Relaxed structures: Fd-3m LaNi2(110) on Fm-3m Cu(110)

1 cell of LaNi2(110) on 4 of Cu(110), with [1-10] along [1-10]; the film is strained by −1.9% and −1.9% in the plane and +2.6% along its normal. The learned potential PET-MAD placed the film on the substrate, for up to three pairs of terminations. DFT then relaxed up to 6 Å on each side of the interface, with the rest of the substrate held and the rest of the film rigid, and the same atoms of each slab alone.

The interface (40 Cu, 10 La and 20 Ni atoms), relaxed in r2SCAN+rVV10:
70
Lattice="5.0479 0 0 0 7.1388 0 0 0 38.4" pbc="T T F"
Cu 1.266 1.783 7.031
Cu 3.789 1.783 7.031
Cu 1.266 5.352 7.031
Cu 3.789 5.352 7.031
Cu 0.004 3.568 8.166
Cu 2.528 3.568 8.166
Cu 0.004 7.137 8.166
Cu 2.528 7.137 8.166
Cu 1.267 1.785 9.463
Cu 3.791 1.785 9.463
Cu 1.267 5.354 9.463
Cu 3.791 5.354 9.463
Cu 0.001 0 10.699
Cu 2.525 0 10.699
Cu 0.001 3.569 10.699
Cu 2.525 3.569 10.699
Cu 1.262 1.785 11.937
Cu 3.786 1.785 11.937
Cu 1.262 5.354 11.937
Cu 3.786 5.354 11.937
Cu 2.522 0 13.193
Cu 5.046 0 13.193
Cu 2.522 3.57 13.207
Cu 5.046 3.569 13.207
Cu 1.259 1.789 14.47
Cu 3.783 1.795 14.482
Cu 1.259 5.344 14.482
Cu 3.783 5.35 14.47
Cu 2.519 0 15.687
Cu 5.043 0 15.687
Cu 2.519 3.569 15.738
Cu 5.043 3.57 15.738
Cu 1.256 1.822 16.998
Cu 3.78 1.809 17.011
Cu 1.256 5.33 17.011
Cu 3.78 5.317 16.998
Cu 2.518 0.001 18.113
Cu 5.042 0 18.113
Cu 2.518 3.569 18.291
Cu 5.042 3.57 18.291
Ni 3.781 1.828 19.516
Ni 1.257 5.311 19.516
La 1.256 1.143 20.463
La 3.78 5.995 20.462
Ni 2.521 3.569 20.777
Ni 5.045 3.569 20.777
Ni 3.785 1.74 22.061
Ni 1.261 5.397 22.061
Ni 0 0 23.304
La 1.266 2.602 23.315
La 3.789 4.534 23.312
Ni 2.523 7.137 23.304
Ni 3.785 1.781 24.647
Ni 1.262 5.356 24.647
La 1.262 0.915 25.96
Ni 0.002 3.563 25.957
Ni 2.522 3.573 25.957
La 3.788 6.217 25.957
Ni 3.788 1.757 27.258
Ni 1.266 5.38 27.261
La 1.273 2.592 28.519
La 3.796 4.539 28.518
Ni 0.001 0 28.708
Ni 2.527 7.136 28.708
Ni 3.792 1.65 29.963
Ni 1.269 5.486 29.958
Ni 0.002 3.565 30.904
Ni 2.525 3.57 30.906
La 1.274 1.246 31.483
La 3.797 5.908 31.466

The strained slab of Fd-3m LaNi2(110) alone (10 La and 20 Ni atoms), relaxed in r2SCAN+rVV10:
30
Lattice="5.0479 0 0 0 7.1388 0 0 0 25.6" pbc="T T F"
La 3.778 5.028 6.457
Ni 1.257 5.092 7.316
Ni 3.78 1.567 7.422
La 1.256 0.66 7.939
Ni 2.515 3.386 8.366
Ni 5.046 3.386 8.365
Ni 3.781 1.707 9.715
Ni 1.257 5.432 9.658
La 3.781 4.889 10.359
Ni 0.029 0.08 10.924
Ni 2.486 0.079 10.924
La 1.257 2.708 10.868
Ni 3.781 1.865 12.192
Ni 1.258 5.364 12.191
La 1.26 0.913 13.465
Ni 0 3.561 13.462
Ni 2.52 3.571 13.462
La 3.786 6.216 13.462
Ni 3.786 1.755 14.763
Ni 1.264 5.379 14.766
La 1.271 2.59 16.025
La 3.794 4.537 16.023
Ni 2.525 7.135 16.213
Ni 5.047 7.137 16.213
Ni 3.79 1.648 17.468
Ni 1.267 5.484 17.464
Ni 0 3.564 18.409
Ni 2.523 3.568 18.411
La 1.272 1.245 18.989
La 3.795 5.906 18.972

The interface (40 Cu, 10 La and 20 Ni atoms), relaxed in r2SCAN+rVV10:
70
Lattice="5.0479 0 0 0 7.1388 0 0 0 38.4" pbc="T T F"
Cu 1.266 1.783 6.729
Cu 3.789 1.783 6.729
Cu 1.266 5.352 6.729
Cu 3.789 5.352 6.729
Cu 0.004 3.568 7.864
Cu 2.528 3.568 7.864
Cu 0.004 7.137 7.864
Cu 2.528 7.137 7.864
Cu 1.267 1.785 9.162
Cu 3.791 1.785 9.162
Cu 1.267 5.354 9.162
Cu 3.791 5.354 9.162
Cu 0.001 0 10.397
Cu 2.525 0 10.397
Cu 0.001 3.569 10.397
Cu 2.525 3.569 10.397
Cu 1.262 1.785 11.635
Cu 3.786 1.785 11.635
Cu 1.262 5.354 11.635
Cu 3.786 5.354 11.635
Cu 2.522 0 12.888
Cu 5.046 0 12.889
Cu 2.522 3.567 12.905
Cu 5.046 3.571 12.906
Cu 1.254 1.796 14.171
Cu 3.787 1.796 14.172
Cu 1.262 5.343 14.171
Cu 3.778 5.343 14.171
Cu 2.519 0.012 15.363
Cu 2.518 3.539 15.448
Cu 5.041 3.596 15.45
Cu 5.043 7.13 15.367
Cu 1.2 1.867 16.711
Cu 3.832 1.867 16.713
Cu 1.31 5.273 16.703
Cu 3.722 5.273 16.701
Cu 2.513 0.169 17.724
Cu 5.037 6.955 17.729
Cu 2.515 3.342 18.177
Cu 5.039 3.843 18.192
La 0.008 1.34 19.885
La 2.532 5.833 19.923
Ni 1.255 3.578 20.372
Ni 3.772 3.569 20.372
Ni 2.515 1.784 21.682
Ni 5.039 5.346 21.685
Ni 1.252 7.133 22.813
Ni 3.774 7.133 22.814
La 5.037 2.544 22.918
La 2.513 4.568 22.932
Ni 2.512 1.763 24.259
Ni 5.036 5.368 24.257
La 5.037 0.916 25.562
Ni 1.249 3.574 25.559
Ni 3.777 3.563 25.559
La 2.516 6.218 25.559
Ni 2.513 1.788 26.878
Ni 5.037 5.35 26.883
Ni 1.249 0 28.133
Ni 3.771 0.001 28.135
La 5.037 2.52 28.323
La 2.515 4.616 28.32
Ni 2.509 1.647 29.37
Ni 5.036 5.494 29.368
Ni 1.249 3.574 30.613
Ni 3.775 3.579 30.614
Ni 2.518 1.79 31.659
Ni 5.043 5.37 31.657
La 5.04 1.327 31.823
La 2.511 5.826 31.817

The strained slab of Fd-3m LaNi2(110) alone (10 La and 20 Ni atoms), relaxed in r2SCAN+rVV10:
30
Lattice="5.0479 0 0 0 7.1388 0 0 0 25.6" pbc="T T F"
La 0 1.318 6.793
La 2.523 5.882 6.836
Ni 1.244 3.578 7.508
Ni 3.768 3.573 7.508
Ni 2.508 1.642 8.377
Ni 5.032 5.502 8.384
Ni 1.247 -0.001 9.634
Ni 3.766 7.138 9.634
La 5.03 2.531 9.84
La 2.506 4.588 9.849
Ni 2.505 1.755 11.119
Ni 5.029 5.384 11.116
La 5.029 0.918 12.441
Ni 1.241 3.576 12.439
Ni 3.769 3.566 12.438
La 2.508 6.221 12.438
Ni 2.505 1.79 13.758
Ni 5.029 5.353 13.763
Ni 1.241 0.003 15.012
Ni 3.763 0.004 15.015
La 5.029 2.522 15.203
La 2.507 4.619 15.2
Ni 5.028 5.497 16.248
Ni 2.501 1.649 16.25
Ni 1.241 3.576 17.492
Ni 3.767 3.581 17.494
Ni 2.51 1.792 18.538
Ni 5.035 5.372 18.537
La 5.032 1.329 18.703
La 2.503 5.828 18.697
